Relaxed structures: Ba0.5Pb0.5TiO3/K0.5Na0.5NbO3 on KSbO3(001)

Each layer is strained to the substrate's lattice, and an alloy is one ordered cell. In a superlattice, the layers' middles were held while the interfaces relaxed.

A superlattice of the two layers (Ba5K7Na6Nb13O72Pb6Ti11), relaxed in r2SCAN:
120
Lattice="5.606 0 0 0 5.606 0 0 0 47.6412" pbc="T T T"
O 1.386 1.401 0.017
O 4.219 1.401 0.018
O 1.386 4.2 0.018
O 4.22 4.2 0.019
O 2.802 2.8 2.002
Pb 5.605 2.8 2.035
O 0 5.604 1.998
Ba 2.803 5.604 1.987
O 1.393 1.41 3.972
O 4.212 1.41 3.971
Ti 2.803 2.801 3.98
O 1.393 4.193 3.972
O 4.212 4.193 3.971
Ti 0 5.604 3.95
Ba 2.803 5.605 5.95
Pb 0 2.802 5.964
O 2.804 2.802 5.954
O 5.605 5.605 5.957
Ti 0 0 7.929
O 1.394 1.409 7.928
O 4.212 1.409 7.931
Ti 2.803 2.803 7.929
O 1.394 4.197 7.928
O 4.212 4.197 7.931
O 0.002 0 9.912
Ba 2.803 0 9.912
Pb 0 2.803 9.912
O 2.8 2.803 9.912
Ti 0 0 11.894
O 1.394 1.409 11.896
O 4.212 1.409 11.892
Ti 2.803 2.803 11.894
O 1.394 4.197 11.896
O 4.212 4.197 11.892
Ba 2.803 0 13.876
O 5.604 0 13.876
Pb 0 2.803 13.876
O 2.806 2.803 13.876
Ti 0 0 15.858
O 1.395 1.408 15.86
O 4.212 1.408 15.861
Ti 2.803 2.803 15.858
O 1.395 4.197 15.859
O 4.212 4.197 15.861
Pb 0 2.803 17.806
O 2.803 2.802 17.841
O 0.001 5.605 17.841
Ba 2.803 5.605 17.866
Ti 0.001 0 19.82
O 1.377 1.426 19.819
O 4.231 1.426 19.818
Ti 2.804 2.803 19.82
O 1.377 4.178 19.819
O 4.231 4.178 19.818
Pb 0 2.803 21.57
O 2.804 2.802 21.805
O 0 5.604 21.805
K 2.804 5.605 21.761
Nb 0 0 23.788
O 1.395 1.407 23.803
O 4.217 1.412 23.805
Nb 2.802 2.803 23.788
O 1.39 4.191 23.805
O 4.213 4.195 23.805
Na -0.001 2.803 25.801
O 2.803 2.801 25.782
O 0.001 5.605 25.782
K 2.803 5.605 25.785
O 1.389 1.413 27.771
O 4.217 1.413 27.769
Nb 2.804 2.802 27.766
O 1.389 4.191 27.769
O 4.218 4.191 27.768
Nb 0.001 5.605 27.766
K 2.803 0 29.755
Na 0.001 2.802 29.755
O 2.805 2.804 29.757
O 5.605 5.604 29.757
Nb 0 0 31.743
O 1.389 1.414 31.74
O 4.216 1.413 31.743
Nb 2.803 2.803 31.743
O 1.39 4.193 31.743
O 4.217 4.192 31.745
O 0.002 0.002 33.73
K 2.803 0 33.73
Na 0 2.803 33.73
O 2.801 2.801 33.73
Nb 0 0 35.717
O 1.389 1.414 35.72
O 4.216 1.413 35.717
Nb 2.803 2.803 35.717
O 1.39 4.193 35.717
O 4.217 4.192 35.714
K 2.803 0 37.705
Na 0 2.803 37.705
O 2.805 2.805 37.705
O 5.604 5.604 37.705
O 1.392 1.417 39.69
O 4.214 1.417 39.692
Nb 2.803 2.8 39.66
O 1.393 4.189 39.693
O 4.213 4.188 39.695
Nb 0 5.603 39.718
O 0.001 0.001 41.675
Na 0 2.8 41.677
O 2.801 2.8 41.68
K 2.803 5.605 41.678
Nb 2.803 2.803 43.61
Nb 0 0 43.718
O 1.391 1.412 43.669
O 4.215 1.413 43.667
O 1.391 4.19 43.667
O 4.215 4.19 43.665
O 2.804 2.802 45.648
Na 5.605 2.804 45.69
K 2.803 5.604 45.657
O 5.605 5.603 45.663
Nb 2.802 2.8 47.562
Ti 5.605 5.603 47.595
